Relaxed surfaces of NiCu3Be4 (Im-3m)

Miller indices refer to the conventional cell with roughly a = 5.3 Å. A slab's termination, or an adsorbate's site, needn't be the most stable one. Unless it was free, the lattice is the bulk crystal's, which may come from another functional.

A (110) slab (12 Be, 9 Cu and 3 Ni atoms), relaxed in r2SCAN with the first 8 atoms held:
24
Lattice="4.5955 0 0 -1.5318 4.3327 0 0 0 23.5206" pbc="T T F"
Cu 0 0 10.822
Be 2.298 0 10.822
Be -0.766 2.166 10.822
Ni 1.532 2.166 10.822
Be 0.766 1.083 12.698
Cu 3.064 1.083 12.698
Cu 0 3.25 12.698
Be 2.298 3.25 12.698
Be 2.298 0 7.054
Be -0.766 2.166 7.054
Cu 1.532 2.166 7.088
Ni 0 0 7.226
Be 0.772 1.092 8.961
Cu 3.058 1.087 8.956
Cu 0.006 3.245 8.956
Be 2.291 3.24 8.961
Ni 0 0 14.511
Cu 1.532 2.166 14.549
Be 2.298 0 14.614
Be -0.766 2.166 14.614
Be 0.739 1.046 16.36
Cu 3.049 1.094 16.439
Cu 0.015 3.239 16.439
Be 2.324 3.287 16.36

A (100) slab (16 Be, 12 Cu and 4 Ni atoms), relaxed in r2SCAN with the first 16 atoms held:
32
Lattice="5.3065 0 0 0 5.3065 0 0 0 23.4263" pbc="T T F"
Ni 0 0 9.723
Cu 2.653 0 9.723
Cu 0 2.653 9.723
Cu 2.653 2.653 9.723
Be 1.327 1.327 11.05
Be 3.98 1.327 11.05
Be 1.327 3.98 11.05
Be 3.98 3.98 11.05
Cu 0 0 12.376
Cu 2.653 0 12.376
Cu 0 2.653 12.376
Ni 2.653 2.653 12.376
Be 1.327 1.327 13.703
Be 3.98 1.327 13.703
Be 1.327 3.98 13.703
Be 3.98 3.98 13.703
Cu 0 0 7.009
Cu 2.653 0 7.039
Cu 0 2.653 7.039
Ni 2.653 2.653 7.206
Be 1.3 1.3 8.337
Be 4.006 1.3 8.337
Be 1.3 4.006 8.337
Be 4.006 4.006 8.337
Ni 0 0 15.008
Cu 2.653 0 15.077
Cu 0 2.653 15.077
Cu 2.653 2.653 15.136
Be 1.262 1.262 16.205
Be 4.045 1.262 16.205
Be 1.262 4.045 16.205
Be 4.045 4.045 16.205

A (211) slab (20 Be, 15 Cu and 5 Ni atoms), relaxed in r2SCAN with the first 16 atoms held:
40
Lattice="4.5955 0 0 0 7.5045 0 0 0 23.8886" pbc="T T F"
Cu 0 0 10.32
Be 2.298 0 10.32
Ni 0 3.752 10.32
Be 2.298 3.752 10.32
Be 0.766 1.876 11.403
Cu 3.064 1.876 11.403
Be 0.766 5.628 11.403
Cu 3.064 5.628 11.403
Ni 1.532 0 12.486
Be 3.83 0 12.486
Cu 1.532 3.752 12.486
Be 3.83 3.752 12.486
Cu 0 1.876 13.569
Be 2.298 1.876 13.569
Cu 0 5.628 13.569
Be 2.298 5.628 13.569
Be 2.259 1.754 7.248
Cu 4.508 1.859 7.205
Cu 4.508 5.646 7.205
Be 2.259 5.751 7.248
Be 0.849 0 8.039
Be 0.781 3.752 8.089
Cu 3.07 3.752 8.054
Ni 3.108 0 8.199
Cu 1.484 1.885 9.264
Be 3.779 1.922 9.284
Cu 1.484 5.62 9.264
Be 3.779 5.583 9.284
Be 0.831 0 14.572
Cu 3.095 0 14.611
Be 0.827 3.752 14.609
Ni 3.109 3.752 14.623
Cu 1.499 1.881 15.792
Be 3.772 1.878 15.828
Cu 1.499 5.624 15.792
Be 3.772 5.627 15.828
Ni 0.086 0 16.548
Be 2.374 3.752 16.609
Be 2.38 0 16.688
Cu 0.098 3.752 16.693

A (310) slab (28 Be, 21 Cu and 7 Ni atoms), relaxed in r2SCAN with the first 24 atoms held:
56
Lattice="5.3065 0 0 -2.6532 8.3902 0 0 0 25.0473" pbc="T T F"
Be 1.327 0 10.426
Be 3.98 0 10.426
Cu 0 4.195 10.426
Cu 2.653 4.195 10.426
Be 1.327 2.517 11.265
Be 3.98 2.517 11.265
Cu 0 6.712 11.265
Ni 2.653 6.712 11.265
Cu 0 0.839 12.104
Cu 2.653 0.839 12.104
Be -1.327 5.034 12.104
Be 1.327 5.034 12.104
Ni 0 3.356 12.943
Cu 2.653 3.356 12.943
Be -1.327 7.551 12.943
Be 1.327 7.551 12.943
Be 1.327 1.678 13.782
Be 3.98 1.678 13.782
Cu 0 5.873 13.782
Cu 2.653 5.873 13.782
Cu 0 0 14.621
Ni 2.653 0 14.621
Be -1.327 4.195 14.621
Be 1.327 4.195 14.621
Cu 2.653 2.638 7.08
Cu 0 2.652 7.131
Be -1.228 6.61 7.265
Be 1.228 6.61 7.265
Be 1.393 0.939 7.888
Be 3.914 0.939 7.888
Cu 2.653 5.023 7.85
Ni 0 5.019 8.01
Cu 2.653 7.622 8.648
Cu 0 7.638 8.724
Be 1.369 3.33 8.769
Be 3.937 3.33 8.769
Cu 0 1.665 9.585
Be -1.35 5.901 9.577
Be 1.35 5.901 9.577
Ni 2.653 1.669 9.673
Cu 0 2.532 15.449
Cu 2.653 2.525 15.455
Be -1.326 6.732 15.503
Be 1.326 6.732 15.503
Be 1.342 0.79 16.259
Be 3.964 0.79 16.259
Cu 0 4.989 16.335
Ni 2.653 4.97 16.309
Be 1.332 3.361 17.21
Be 3.975 3.361 17.21
Cu 0 7.538 17.246
Cu 2.653 7.582 17.235
Ni 0 1.639 17.763
Be -1.39 5.842 17.775
Be 1.39 5.842 17.775
Cu 2.653 1.591 17.899
